Relaxed surfaces of MgAl2Se4 (R-3m)

Miller indices refer to the conventional cell with roughly a = 3.9 Å, c = 41.2 Å. A slab's termination, or an adsorbate's site, needn't be the most stable one. Unless it was free, the lattice is the bulk crystal's, which may come from another functional.

A (0001) slab (4 Al, 2 Mg and 8 Se atoms), relaxed in r2SCAN+rVV10 with the first 8 atoms held:
14
Lattice="3.8749 0 0 -1.9375 3.3558 0 0 0 36.7648" pbc="T T F"
Mg 0 0 11.934
Se 0 2.237 13.369
Al 0 2.237 15.654
Se 0 0 16.707
Se 0 2.237 20.058
Al 0 0 21.11
Se 0 0 23.396
Mg 0 2.237 24.831
Se 0 0 7.16
Al 1.937 1.119 8.213
Se 1.937 1.119 10.498
Se 1.937 1.119 26.266
Al 1.937 1.119 28.552
Se 0 2.237 29.605
